Relaxed point defects in In2ZnSnN4 (I-4)

Each is one defect in a periodic cell, named by the atoms that it adds and removes. Nearby atoms may have rearranged, and its site needn't be the most stable one. Unless it was free, the lattice is the bulk crystal's, which may come from another functional.

One N vacancy (In16N31Sn8Zn8, charge +1), loosely relaxed in r2SCAN+rVV10:
63
Lattice="-9.7462 0 0 0 -9.7462 0 -4.8731 -4.8731 9.6976" pbc="T T T"
Sn -7.344 -7.409 0.041
N -3.663 -8.446 1.215
N -6.107 -6.211 1.216
N -1.208 -6.169 1.218
N -8.535 -3.573 1.212
N -3.67 -3.562 1.203
N -6.09 -1.29 1.203
N -1.183 -1.282 1.218
In -2.446 -9.751 2.411
In -7.321 -9.723 2.363
Zn -4.867 -7.309 2.415
In -7.306 -4.874 2.405
In -2.453 -4.846 2.42
Zn -9.738 -2.442 2.415
Zn -4.88 -2.427 2.416
Zn -9.942 -7.13 2.609
N -3.74 -10.968 3.615
N -8.608 -10.936 3.586
N -10.891 -8.528 3.624
N -6.031 -8.519 3.595
N -8.606 -6.092 3.63
N -3.738 -6.097 3.615
N -10.873 -3.642 3.618
N -6.014 -3.648 3.607
Sn -4.887 -9.75 4.832
Sn -4.876 -4.867 4.836
In -7.306 -2.423 4.823
In -2.438 -2.433 4.837
Sn -9.737 -9.745 4.852
In -7.305 -7.314 4.853
In -2.461 -7.307 4.866
Sn -9.743 -4.848 4.867
N -10.97 -10.881 6.057
N -6.099 -10.886 6.066
N -8.513 -8.614 6.072
N -3.653 -8.623 6.073
N -10.962 -6.016 6.06
N -6.096 -6.006 6.06
N -8.507 -3.72 6.075
N -3.64 -3.742 6.058
In -9.753 -12.171 7.276
In -4.859 -12.183 7.259
Zn -12.177 -9.764 7.273
Zn -7.303 -9.751 7.272
In -9.739 -7.314 7.271
In -4.877 -7.307 7.266
Zn -12.17 -4.875 7.251
Zn -7.29 -4.872 7.269
N -11.042 -13.418 8.461
N -6.135 -13.411 8.5
N -13.295 -11.003 8.504
N -8.437 -10.961 8.476
N -11.046 -8.544 8.467
N -6.163 -8.541 8.472
N -13.304 -6.08 8.464
N -8.429 -6.084 8.463
Sn -7.309 -12.191 9.695
In -14.6 -9.753 9.682
In -9.759 -9.767 9.69
Sn -12.177 -7.321 9.687
Sn -7.294 -7.308 9.685
In -14.576 -4.873 9.695
In -9.732 -4.877 9.678

One Zn vacancy (In16N32Sn8Zn7, charge -2), relaxed in r2SCAN+rVV10:
63
Lattice="-9.7462 0 0 0 -9.7462 0 -4.8731 -4.8731 9.6976" pbc="T T T"
In -9.737 -9.72 0.016
Sn -7.314 -7.328 0.009
Sn -2.425 -7.289 0.013
In -9.749 -4.898 0.015
N -8.48 -8.497 1.159
N -3.669 -8.45 1.211
N -6.072 -6.168 1.212
N -1.264 -6.113 1.163
N -8.532 -3.566 1.211
N -3.665 -3.562 1.227
N -6.077 -1.307 1.226
N -1.209 -1.306 1.214
In -7.334 -9.721 2.412
In -2.413 -9.725 2.425
Zn -4.87 -7.309 2.42
In -7.33 -4.894 2.424
In -2.41 -4.893 2.415
Zn -9.742 -2.436 2.424
Zn -4.872 -2.433 2.422
N -8.603 -10.975 3.632
N -3.746 -10.973 3.618
N -6.005 -8.522 3.628
N -3.74 -6.092 3.63
N -10.886 -3.638 3.633
N -5.999 -3.641 3.616
N -10.941 -8.582 3.681
N -8.551 -6.034 3.681
In -2.438 -12.175 4.845
Sn -9.765 -9.738 4.835
Sn -4.866 -9.742 4.846
In -12.156 -7.316 4.823
In -7.336 -7.301 4.823
Sn -9.723 -4.877 4.837
Sn -4.879 -4.873 4.846
In -7.305 -2.441 4.843
N -10.974 -10.895 6.082
N -6.093 -10.882 6.07
N -8.514 -8.624 6.073
N -3.651 -8.605 6.077
N -10.974 -5.995 6.07
N -6.095 -6.01 6.075
N -8.515 -3.718 6.085
N -3.651 -3.734 6.071
In -9.744 -12.179 7.27
In -4.872 -12.181 7.284
Zn -12.177 -9.743 7.265
Zn -7.307 -9.748 7.277
In -9.744 -7.309 7.252
In -4.873 -7.308 7.267
Zn -12.179 -4.87 7.274
Zn -7.309 -4.87 7.266
N -11.03 -13.407 8.457
N -6.185 -13.408 8.47
N -13.302 -10.953 8.467
N -8.457 -10.955 8.461
N -11.041 -8.525 8.472
N -6.168 -8.527 8.465
N -13.322 -6.089 8.463
N -8.445 -6.09 8.47
In -9.737 -9.743 9.696
Sn -12.183 -7.3 9.696
Sn -7.306 -7.317 9.697
In -9.751 -4.874 9.694

One Zn vacancy (In16N32Sn8Zn7, charge -1, atomic moments summing to 0.7 μB), loosely relaxed in r2SCAN+rVV10:
63
Lattice="-9.7462 0 0 0 -9.7462 0 -4.8731 -4.8731 9.6976" pbc="T T T"
In -9.729 -9.714 0.016
Sn -7.322 -7.335 0.008
Sn -2.418 -7.287 0.011
In -0.008 -4.9 0.012
N -8.489 -8.487 1.178
N -3.67 -8.445 1.204
N -6.073 -6.174 1.206
N -1.252 -6.124 1.179
N -8.537 -3.564 1.207
N -3.667 -3.563 1.219
N -6.074 -1.31 1.22
N -1.206 -1.303 1.21
In -7.326 -9.725 2.399
In -2.422 -9.728 2.39
Zn -4.87 -7.309 2.414
In -7.318 -4.884 2.384
In -2.418 -4.891 2.406
Zn -9.742 -2.433 2.418
Zn -4.869 -2.435 2.407
N -8.602 -10.972 3.624
N -3.736 -10.973 3.61
N -5.998 -8.53 3.621
N -3.748 -6.088 3.624
N -10.886 -3.638 3.623
N -6.01 -3.641 3.608
N -10.983 -8.603 3.732
N -8.504 -6.003 3.736
Sn -4.865 -9.748 4.844
In -7.299 -7.335 4.85
Sn -4.879 -4.87 4.844
In -7.306 -2.433 4.842
In -2.437 -2.435 4.843
Sn -9.736 -9.757 4.855
In -2.446 -7.288 4.851
Sn -9.759 -4.856 4.86
N -10.977 -10.891 6.074
N -6.09 -10.885 6.067
N -8.511 -8.622 6.081
N -3.652 -8.614 6.077
N -10.979 -5.997 6.08
N -6.097 -6.005 6.071
N -8.509 -3.725 6.075
N -3.652 -3.733 6.066
In -9.744 -12.18 7.271
In -4.87 -12.183 7.286
Zn -7.299 -9.754 7.282
Zn -12.179 -9.747 7.27
In -9.744 -7.309 7.265
In -4.874 -7.309 7.273
Zn -12.187 -4.865 7.281
Zn -7.307 -4.868 7.271
N -11.032 -13.401 8.451
N -6.182 -13.408 8.469
N -13.304 -10.954 8.467
N -8.452 -10.959 8.456
N -11.045 -8.53 8.469
N -6.169 -8.529 8.464
N -13.325 -6.088 8.46
N -8.444 -6.086 8.468
In -9.736 -9.746 9.687
Sn -12.183 -7.298 9.689
Sn -7.306 -7.315 9.692
In -9.755 -4.872 9.686

One Sn vacancy (In16N32Sn7Zn8, charge -4), loosely relaxed in r2SCAN+rVV10:
63
Lattice="-9.7462 0 0 0 -9.7462 0 -4.8731 -4.8731 9.6976" pbc="T T T"
In -9.748 -9.748 0.032
Sn -2.445 -7.328 0.012
In -0.007 -4.874 0.002
Sn -7.305 -2.421 0.009
N -3.654 -8.477 1.226
N -8.527 -8.424 1.211
N -6.069 -6.175 1.218
N -1.227 -6.153 1.202
N -8.517 -3.606 1.192
N -3.678 -3.58 1.217
N -6.09 -1.275 1.221
N -1.218 -1.33 1.216
Zn -9.756 -7.302 2.438
Zn -4.86 -7.336 2.428
In -7.285 -4.854 2.434
In -2.464 -4.901 2.435
Zn -9.725 -2.451 2.442
Zn -4.888 -2.417 2.425
In -7.412 -9.771 2.502
In -2.338 -9.731 2.503
N -10.886 -8.424 3.54
N -8.629 -11.053 3.55
N -3.735 -10.974 3.612
N -6.014 -8.523 3.61
N -8.589 -6.067 3.618
N -3.751 -6.118 3.644
N -10.906 -3.686 3.617
N -5.997 -3.635 3.638
In -7.387 -12.107 4.814
Sn -4.875 -9.748 4.837
In -12.115 -7.389 4.826
Sn -4.877 -4.875 4.847
In -12.115 -12.121 4.872
In -7.38 -7.378 4.871
Sn -9.748 -4.876 4.86
N -11.086 -10.874 6.14
N -6.074 -10.904 6.075
N -8.417 -8.608 6.149
N -3.682 -8.593 6.082
N -10.973 -6.018 6.084
N -6.119 -5.988 6.057
N -3.637 -3.758 6.057
N -8.525 -3.728 6.082
In -9.777 -12.072 7.179
In -9.721 -7.411 7.19
In -4.855 -12.208 7.255
Zn -12.201 -9.769 7.263
Zn -7.3 -9.735 7.255
In -4.902 -7.286 7.256
Zn -12.161 -4.863 7.268
Zn -7.337 -4.88 7.269
N -11.023 -13.397 8.468
N -6.172 -13.42 8.481
N -13.358 -10.978 8.506
N -8.425 -10.969 8.481
N -11.069 -8.526 8.483
N -6.148 -8.516 8.503
N -13.326 -6.074 8.477
N -8.475 -6.087 8.475
In -9.751 -14.616 9.694
Sn -12.167 -12.19 9.683
In -9.748 -9.749 9.663
Sn -7.33 -7.304 9.686

One Sn vacancy (In16N32Sn7Zn8, charge -2, atomic moments summing to 1.4 μB), relaxed in r2SCAN+rVV10:
63
Lattice="-9.7462 0 0 0 -9.7462 0 -4.8731 -4.8731 9.6976" pbc="T T T"
In -0.008 -9.746 0.017
Sn -2.436 -7.33 0.025
Sn -7.314 -2.414 0.008
N -3.662 -8.475 1.223
N -8.541 -8.418 1.2
N -6.077 -6.175 1.22
N -1.211 -6.152 1.204
N -8.532 -3.578 1.212
N -3.679 -3.572 1.219
N -6.105 -1.273 1.234
N -1.229 -1.318 1.204
Zn -9.769 -7.32 2.449
Zn -4.863 -7.33 2.424
In -7.295 -4.861 2.427
In -2.46 -4.897 2.425
Zn -9.782 -2.456 2.413
Zn -4.883 -2.416 2.424
In -7.38 -9.72 2.463
In -2.348 -9.717 2.494
N -8.553 -11.121 3.492
N -3.738 -10.964 3.612
N -10.851 -8.476 3.58
N -6.019 -8.52 3.622
N -8.601 -6.072 3.615
N -3.752 -6.111 3.633
N -10.906 -3.672 3.617
N -6.004 -3.635 3.63
In -12.145 -12.138 4.835
Sn -4.87 -9.744 4.842
In -12.118 -7.384 4.797
In -7.363 -7.344 4.842
Sn -4.873 -4.875 4.84
In -7.334 -12.158 4.856
Sn -9.756 -4.879 4.85
N -6.077 -10.898 6.076
N -3.671 -8.589 6.073
N -10.988 -6.012 6.068
N -6.122 -5.996 6.056
N -8.524 -3.743 6.076
N -3.637 -3.738 6.054
N -11.098 -10.937 6.207
N -8.382 -8.571 6.21
In -9.727 -12.137 7.239
In -9.776 -7.37 7.213
In -4.86 -12.203 7.266
Zn -7.282 -9.775 7.289
Zn -12.205 -9.717 7.271
In -4.887 -7.285 7.254
Zn -12.173 -4.864 7.261
Zn -7.332 -4.885 7.276
N -11.035 -13.398 8.462
N -6.178 -13.416 8.474
N -13.33 -10.955 8.477
N -8.425 -10.969 8.497
N -11.07 -8.527 8.494
N -6.162 -8.516 8.48
N -13.326 -6.07 8.472
N -8.488 -6.101 8.458
In -9.754 -14.617 9.696
Sn -12.172 -12.182 9.684
In -9.747 -9.749 9.682
In -4.879 -9.738 9.692
Sn -7.335 -7.305 9.683

One Sn vacancy (In16N32Sn7Zn8, charge -3, atomic moments summing to 0.7 μB), loosely relaxed in r2SCAN+rVV10:
63
Lattice="-9.7462 0 0 0 -9.7462 0 -4.8731 -4.8731 9.6976" pbc="T T T"
In -9.746 -9.752 0.029
Sn -2.435 -7.333 0.019
Sn -7.312 -2.416 0.021
N -3.656 -8.474 1.225
N -8.529 -8.428 1.209
N -6.073 -6.176 1.219
N -1.212 -6.158 1.199
N -8.53 -3.606 1.187
N -3.675 -3.574 1.217
N -6.092 -1.266 1.222
N -1.22 -1.329 1.21
Zn -9.761 -7.319 2.446
Zn -4.865 -7.336 2.428
In -2.459 -4.902 2.424
In -7.291 -4.848 2.429
Zn -9.733 -2.445 2.433
Zn -4.888 -2.414 2.422
In -7.426 -9.782 2.508
In -2.336 -9.723 2.494
N -8.648 -11.054 3.566
N -3.734 -10.964 3.609
N -10.868 -8.452 3.568
N -6.026 -8.527 3.61
N -8.592 -6.073 3.615
N -3.748 -6.116 3.635
N -10.903 -3.681 3.61
N -5.995 -3.636 3.634
In -12.125 -12.13 4.828
In -7.383 -12.111 4.799
Sn -4.883 -9.747 4.835
In -12.117 -7.382 4.811
Sn -9.747 -4.876 4.849
Sn -4.872 -4.873 4.835
In -7.378 -7.372 4.852
N -6.116 -5.999 6.049
N -3.626 -3.738 6.048
N -6.082 -10.905 6.07
N -3.679 -8.593 6.072
N -10.979 -6.01 6.073
N -8.515 -3.737 6.071
N -11.111 -10.925 6.211
N -8.402 -8.572 6.212
In -9.726 -12.121 7.217
In -9.752 -7.368 7.22
In -4.865 -12.207 7.251
Zn -7.29 -9.761 7.274
Zn -12.213 -9.722 7.28
In -4.892 -7.287 7.255
Zn -12.166 -4.862 7.263
Zn -7.326 -4.882 7.265
N -11.026 -13.39 8.458
N -6.169 -13.422 8.476
N -13.338 -10.98 8.477
N -8.424 -10.968 8.494
N -11.069 -8.521 8.493
N -6.155 -8.519 8.485
N -13.322 -6.072 8.472
N -8.47 -6.083 8.469
In -9.751 -14.614 9.696
Sn -12.17 -12.19 9.69
In -4.875 -9.75 9.685
In -9.749 -9.746 9.678
Sn -7.328 -7.304 9.684

One Sn vacancy (In16N32Sn7Zn8, charge -1, atomic moments summing to 2.1 μB), relaxed in r2SCAN+rVV10:
63
Lattice="-9.7462 0 0 0 -9.7462 0 -4.8731 -4.8731 9.6976" pbc="T T T"
Sn -2.436 -7.33 0.011
In -0.001 -4.873 0.001
Sn -7.313 -2.421 0.016
In -9.746 -0.004 0.007
N -3.654 -8.472 1.23
N -8.527 -8.429 1.194
N -6.074 -6.179 1.224
N -1.216 -6.168 1.217
N -8.534 -3.582 1.221
N -3.678 -3.572 1.222
N -6.095 -1.278 1.236
N -1.217 -1.325 1.198
In -2.409 -9.791 2.442
Zn -9.699 -7.279 2.4
Zn -4.865 -7.328 2.425
In -7.288 -4.863 2.428
In -2.461 -4.887 2.425
Zn -9.781 -2.465 2.418
Zn -4.886 -2.428 2.43
In -7.355 -9.722 2.456
N -10.979 -8.351 3.443
N -8.56 -11.104 3.485
N -3.74 -10.979 3.63
N -6.008 -8.522 3.624
N -8.594 -6.078 3.623
N -3.75 -6.109 3.634
N -10.903 -3.676 3.62
N -6.006 -3.638 3.639
In -7.345 -7.345 4.844
In -12.139 -12.152 4.851
In -7.341 -12.153 4.855
Sn -4.876 -9.751 4.851
In -12.175 -7.333 4.866
Sn -9.747 -4.876 4.852
Sn -4.876 -4.874 4.853
N -6.083 -10.9 6.078
N -3.67 -8.6 6.081
N -10.976 -6.013 6.074
N -6.119 -6.004 6.063
N -8.522 -3.74 6.076
N -3.632 -3.745 6.063
N -11.09 -10.915 6.188
N -8.389 -8.564 6.207
In -9.732 -12.128 7.228
In -9.772 -7.365 7.237
In -4.861 -12.203 7.266
Zn -7.288 -9.777 7.287
Zn -12.198 -9.721 7.282
In -4.89 -7.292 7.268
Zn -12.168 -4.865 7.272
Zn -7.328 -4.882 7.273
N -11.023 -13.398 8.463
N -6.175 -13.42 8.474
N -13.33 -10.958 8.479
N -8.429 -10.97 8.496
N -11.068 -8.529 8.5
N -6.162 -8.531 8.485
N -13.319 -6.078 8.474
N -8.475 -6.099 8.462
Sn -12.163 -12.181 9.679
In -9.747 -9.751 9.685
Sn -7.332 -7.316 9.682
In -9.752 -4.875 9.693

One In vacancy (In15N32Sn8Zn8, charge -3), loosely relaxed in r2SCAN+rVV10:
63
Lattice="-9.7462 0 0 0 -9.7462 0 -4.8731 -4.8731 9.6976" pbc="T T T"
In -4.872 -9.747 0.009
Sn -7.349 -7.352 0.027
Sn -2.396 -2.396 0.029
N -3.653 -8.439 1.225
N -6.063 -6.176 1.212
N -1.224 -6.157 1.22
N -8.524 -3.587 1.216
N -3.687 -3.571 1.209
N -6.095 -1.306 1.224
N -8.538 -8.369 1.272
N -1.214 -1.374 1.276
In -2.352 -9.757 2.348
In -7.4 -9.737 2.345
Zn -9.734 -7.308 2.399
Zn -4.882 -7.331 2.417
In -7.293 -4.882 2.401
In -2.455 -4.863 2.403
Zn -9.756 -2.437 2.398
Zn -4.865 -2.416 2.414
N -8.608 -10.989 3.639
N -3.727 -10.941 3.611
N -6.026 -8.551 3.609
N -10.886 -8.504 3.638
N -8.6 -6.074 3.632
N -3.745 -6.099 3.627
N -10.894 -3.666 3.63
N -6.004 -3.644 3.625
In -2.442 -12.168 4.824
Sn -9.746 -9.747 4.837
Sn -4.876 -9.746 4.844
In -7.307 -7.324 4.824
Sn -9.748 -4.872 4.847
In -7.296 -12.179 4.865
In -2.451 -7.315 4.863
Sn -4.874 -4.872 4.858
N -10.975 -10.876 6.065
N -6.07 -10.898 6.08
N -8.514 -8.62 6.068
N -3.678 -8.598 6.078
N -10.954 -6.02 6.058
N -6.121 -6.013 6.05
N -8.536 -3.729 6.063
N -3.625 -3.736 6.053
In -4.878 -12.267 7.336
In -9.734 -12.166 7.285
Zn -7.287 -9.759 7.277
Zn -12.202 -9.736 7.275
In -9.757 -7.329 7.283
In -4.867 -7.226 7.337
Zn -12.181 -4.884 7.296
Zn -7.309 -4.87 7.298
N -6.251 -13.398 8.405
N -13.251 -6.087 8.41
N -11.028 -13.391 8.474
N -13.311 -10.968 8.465
N -8.442 -10.941 8.483
N -11.051 -8.551 8.48
N -6.181 -8.526 8.467
N -8.464 -6.104 8.474
Sn -7.265 -12.225 9.667
In -9.749 -9.747 9.691
In -4.873 -9.748 9.679
Sn -12.228 -7.266 9.663

One In vacancy (In15N32Sn8Zn8, charge -2, atomic moments summing to 0.7 μB), loosely relaxed in r2SCAN+rVV10:
63
Lattice="-9.7462 0 0 0 -9.7462 0 -4.8731 -4.8731 9.6976" pbc="T T T"
Sn -2.397 -2.396 0.025
N -3.664 -8.437 1.216
N -6.085 -6.19 1.214
N -1.226 -6.162 1.211
N -8.524 -3.583 1.209
N -3.685 -3.577 1.206
N -6.086 -1.313 1.212
N -1.25 -1.396 1.332
N -8.442 -8.291 1.375
In -7.336 -9.792 2.397
In -2.388 -9.747 2.366
Zn -9.789 -7.288 2.423
Zn -4.875 -7.331 2.414
In -7.3 -4.873 2.404
In -2.453 -4.863 2.404
Zn -9.741 -2.441 2.397
Zn -4.86 -2.425 2.41
N -8.608 -10.992 3.641
N -3.746 -10.943 3.617
N -10.896 -8.506 3.637
N -6.024 -8.542 3.609
N -8.602 -6.095 3.614
N -3.746 -6.103 3.619
N -10.886 -3.671 3.624
N -6.008 -3.646 3.619
Sn -9.749 -9.745 4.837
In -7.307 -7.322 4.836
Sn -9.75 -4.884 4.843
Sn -4.873 -4.876 4.849
In -2.44 -2.425 4.809
In -7.295 -12.19 4.873
Sn -4.879 -9.745 4.858
In -2.46 -7.312 4.869
N -6.116 -6.011 6.05
N -3.627 -3.734 6.043
N -10.98 -10.879 6.057
N -6.084 -10.892 6.081
N -8.517 -8.62 6.066
N -3.685 -8.592 6.085
N -10.955 -6.024 6.058
N -8.53 -3.75 6.059
In -4.887 -12.267 7.315
In -9.725 -12.17 7.26
Zn -7.293 -9.756 7.28
Zn -12.202 -9.731 7.261
In -9.759 -7.331 7.283
In -4.865 -7.211 7.346
Zn -12.191 -4.885 7.282
Zn -7.29 -4.871 7.308
N -6.236 -13.397 8.416
N -13.247 -6.066 8.421
N -11.028 -13.398 8.458
N -13.326 -10.963 8.453
N -8.452 -10.945 8.478
N -11.054 -8.558 8.48
N -6.18 -8.519 8.467
N -8.459 -6.104 8.473
Sn -12.186 -12.189 9.657
Sn -7.274 -12.225 9.658
In -9.747 -9.748 9.686
In -4.879 -9.741 9.677
Sn -12.227 -7.271 9.653
In -9.74 -4.876 9.694

One interstitial N atom (In16N33Sn8Zn8, charge +1, atomic moments summing to 1.5 μB), loosely relaxed in r2SCAN+rVV10:
65
Lattice="-9.7462 0 0 0 -9.7462 0 -4.8731 -4.8731 9.6976" pbc="T T T"
N -1.213 -6.235 1.143
N -8.48 -3.566 1.131
N -3.726 -3.567 1.146
N -1.214 -1.235 1.135
N -8.539 -8.434 1.191
N -3.676 -8.447 1.188
N -6.09 -6.18 1.203
N -6.069 -1.294 1.187
In -2.63 -5.054 2.189
Zn -9.574 -2.241 2.154
In -7.299 -9.735 2.368
In -2.434 -9.737 2.386
Zn -9.759 -7.31 2.39
Zn -4.889 -7.327 2.385
In -7.31 -4.857 2.389
Zn -4.877 -2.436 2.391
N -10.824 -3.674 2.845
N -8.611 -10.971 3.579
N -3.746 -10.957 3.592
N -10.885 -8.515 3.594
N -6.013 -8.519 3.574
N -8.617 -6.088 3.599
N -3.743 -6.109 3.621
N -6.007 -3.646 3.596
N -10.949 -3.68 4.132
Sn -9.746 -9.745 4.804
Sn -4.893 -9.725 4.81
In -12.171 -7.318 4.833
In -7.29 -7.331 4.803
Sn -4.881 -4.865 4.831
In -7.311 -2.439 4.805
In -2.598 -12.035 5.016
Sn -9.607 -5.025 5.042
N -6.112 -10.873 6.022
N -8.501 -8.627 6.023
N -3.656 -8.612 6.038
N -6.101 -6.025 6.031
N -10.964 -10.835 6.076
N -10.973 -6.075 6.125
N -8.458 -3.728 6.107
N -3.692 -3.744 6.1
In -9.748 -12.174 7.24
Zn -7.3 -9.749 7.242
In -4.876 -7.316 7.249
In -4.919 -12.153 7.265
Zn -12.209 -9.721 7.261
In -9.709 -7.382 7.28
Zn -12.183 -4.869 7.254
Zn -7.264 -4.908 7.272
N -11.048 -13.397 8.435
N -6.171 -13.419 8.424
N -13.329 -10.951 8.444
N -8.442 -10.96 8.434
N -11.051 -8.555 8.43
N -13.313 -6.085 8.432
N -8.44 -6.096 8.443
N -6.176 -8.537 8.453
Sn -7.324 -12.231 9.626
In -9.785 -9.776 9.628
Sn -12.14 -7.294 9.628
In -9.745 -4.873 9.647
In -4.847 -4.84 9.623
Sn -12.187 -12.179 9.661
In -4.877 -9.744 9.676
Sn -7.307 -7.314 9.673

One interstitial N atom (In16N33Sn8Zn8, charge +3), loosely relaxed in r2SCAN+rVV10:
65
Lattice="-9.7462 0 0 0 -9.7462 0 -4.8731 -4.8731 9.6976" pbc="T T T"
In -4.858 -9.724 0.044
In -0.021 -9.722 0.018
Sn -7.245 -2.355 0.045
Sn -7.248 -7.368 0.051
N -1.584 -5.528 0.216
Sn -2.503 -2.27 0.185
In -9.204 -4.846 0.273
N -8.546 -8.449 1.247
N -3.623 -8.374 1.239
N -3.738 -3.557 1.191
N -6.058 -6.182 1.25
N -6.038 -1.248 1.275
N -1.183 -1.236 1.331
N -8.311 -3.444 1.468
In -7.301 -9.765 2.482
In -2.432 -9.656 2.481
Zn -4.871 -7.306 2.462
In -2.568 -4.771 2.457
Zn -9.72 -2.399 2.5
Zn -4.898 -2.408 2.476
In -7.129 -4.884 2.564
Zn -9.482 -7.522 2.678
N -3.746 -10.924 3.608
N -6.008 -8.507 3.648
N -8.566 -6.09 3.632
N -3.712 -6.102 3.64
N -10.89 -3.683 3.576
N -8.607 -10.954 3.698
N -10.871 -8.479 3.682
N -5.914 -3.626 3.738
Sn -9.772 -4.915 4.83
In -2.489 -2.442 4.792
Sn -9.774 -9.763 4.901
Sn -4.894 -9.751 4.867
In -12.193 -7.31 4.91
In -7.283 -7.332 4.909
Sn -4.821 -4.879 4.944
In -7.32 -2.471 4.879
N -11.072 -10.89 6.029
N -6.104 -10.9 6.096
N -8.543 -8.602 6.108
N -3.671 -8.632 6.108
N -10.979 -6.01 6.098
N -6.081 -6.032 6.118
N -8.553 -3.788 6.051
N -3.601 -3.722 6.129
In -9.966 -12.337 7.15
Zn -7.582 -10.017 7.104
Zn -7.314 -4.881 7.248
In -4.838 -12.148 7.303
Zn -12.175 -9.739 7.279
In -9.749 -7.288 7.308
In -4.847 -7.319 7.292
Zn -12.218 -4.931 7.309
N -8.757 -11.1 8.331
N -6.166 -13.405 8.442
N -11.096 -13.512 8.52
N -13.25 -10.981 8.533
N -11.088 -8.497 8.482
N -13.365 -6.105 8.534
N -8.419 -6.066 8.497
N -6.632 -9.592 8.897
N -5.878 -8.456 8.934
Sn -7.512 -12.257 9.447
In -9.81 -9.764 9.639

One interstitial N atom (In16N33Sn8Zn8, charge -1), loosely relaxed in r2SCAN+rVV10:
65
Lattice="-9.7462 0 0 0 -9.7462 0 -4.8731 -4.8731 9.6976" pbc="T T T"
Sn -2.457 -7.299 0.031
In -0.009 -4.942 0.019
N -8.163 -8.789 0.93
N -3.686 -8.47 1.217
N -5.981 -6.137 1.187
N -8.542 -3.613 1.22
N -3.667 -3.519 1.224
N -6.043 -1.37 1.187
N -1.207 -1.313 1.233
N -1.363 -6.066 1.259
N -8.683 -7.495 1.35
In -2.462 -9.769 2.413
Zn -4.869 -7.311 2.414
In -7.342 -4.977 2.397
Zn -9.746 -2.466 2.421
Zn -4.883 -2.466 2.438
In -7.216 -9.873 2.46
In -2.513 -4.789 2.484
Zn -10.006 -7.124 2.632
N -8.62 -10.989 3.625
N -3.762 -10.981 3.628
N -6.022 -8.52 3.619
N -3.769 -6.09 3.646
N -6.036 -3.69 3.597
N -10.958 -8.535 3.661
N -8.666 -6.021 3.729
N -10.904 -3.608 3.668
Sn -9.744 -9.734 4.828
Sn -4.882 -9.745 4.846
In -7.343 -7.298 4.826
In -7.299 -2.461 4.829
In -2.465 -12.157 4.887
In -2.469 -7.274 4.88
Sn -4.91 -4.877 4.866
Sn -9.77 -4.802 4.926
N -3.667 -8.603 6.049
N -10.962 -10.856 6.055
N -6.112 -10.886 6.053
N -8.522 -8.612 6.063
N -10.994 -5.99 6.098
N -6.126 -6.021 6.085
N -8.482 -3.704 6.104
N -3.676 -3.74 6.08
In -9.689 -12.12 7.246
Zn -12.174 -9.702 7.22
In -4.897 -12.181 7.28
Zn -7.293 -9.736 7.258
In -9.746 -7.298 7.257
In -4.895 -7.34 7.263
Zn -12.198 -4.854 7.292
Zn -7.31 -4.867 7.295
N -10.994 -13.362 8.383
N -13.323 -10.902 8.372
N -13.303 -6.142 8.425
N -6.168 -13.398 8.522
N -8.406 -10.932 8.47
N -6.172 -8.551 8.488
N -11.028 -8.544 8.451
N -8.447 -6.081 8.47
Sn -12.085 -12.051 9.581
In -4.874 -4.955 9.648
In -9.685 -9.7 9.681
Sn -12.189 -7.354 9.681
Sn -7.306 -7.305 9.69
In -9.784 -4.864 9.661

One interstitial N atom (In16N33Sn8Zn8, charge -3), loosely relaxed in r2SCAN+rVV10:
65
Lattice="-9.7462 0 0 0 -9.7462 0 -4.8731 -4.8731 9.6976" pbc="T T T"
In -0.069 -4.848 0.042
Sn -2.344 -2.516 0.117
N -8.492 -8.434 1.224
N -3.751 -8.432 1.2
N -1.224 -6.415 1.221
N -6.079 -6.202 1.218
N -8.315 -3.575 1.221
N -3.891 -3.552 1.186
N -6.07 -1.24 1.218
N -1.246 -1.014 1.196
N -1.158 -3.648 1.288
In -7.328 -9.762 2.419
In -2.479 -9.652 2.429
Zn -9.735 -7.35 2.438
Zn -4.878 -7.294 2.431
In -7.259 -4.885 2.439
In -2.411 -4.855 2.356
Zn -9.812 -2.477 2.355
Zn -4.907 -2.414 2.429
N -8.648 -11.003 3.599
N -3.743 -10.953 3.636
N -6.019 -8.524 3.617
N -8.602 -6.098 3.643
N -3.712 -6.084 3.622
N -10.894 -8.503 3.674
N -5.997 -3.638 3.664
N -10.895 -3.655 3.859
Sn -9.778 -9.774 4.831
Sn -4.884 -9.733 4.848
In -7.342 -2.458 4.834
In -2.465 -12.17 4.894
In -12.163 -7.273 4.877
In -7.302 -7.321 4.854
Sn -9.73 -4.893 4.915
Sn -4.848 -4.86 4.852
N -6.115 -10.9 6.022
N -8.529 -8.644 6.017
N -3.641 -8.601 6.045
N -6.079 -6.01 6.038
N -10.987 -10.863 6.104
N -10.938 -6.044 6.141
N -8.475 -3.764 6.118
N -3.664 -3.737 6.122
In -9.752 -12.2 7.247
Zn -7.332 -9.772 7.226
In -4.893 -12.145 7.271
Zn -12.212 -9.728 7.274
In -9.666 -7.346 7.295
In -4.867 -7.307 7.271
Zn -12.172 -4.882 7.28
Zn -7.279 -4.931 7.288
N -6.227 -8.53 8.271
N -6.176 -13.404 8.4
N -8.458 -10.983 8.449
N -11.04 -8.539 8.405
N -11.046 -13.406 8.465
N -13.343 -10.936 8.494
N -13.302 -6.085 8.479
N -8.384 -6.133 8.504
In -14.602 -14.551 9.667
Sn -12.179 -12.172 9.69
Sn -7.334 -12.247 9.671
In -9.783 -9.764 9.663
Sn -12.106 -7.306 9.683
In -9.721 -4.902 9.659
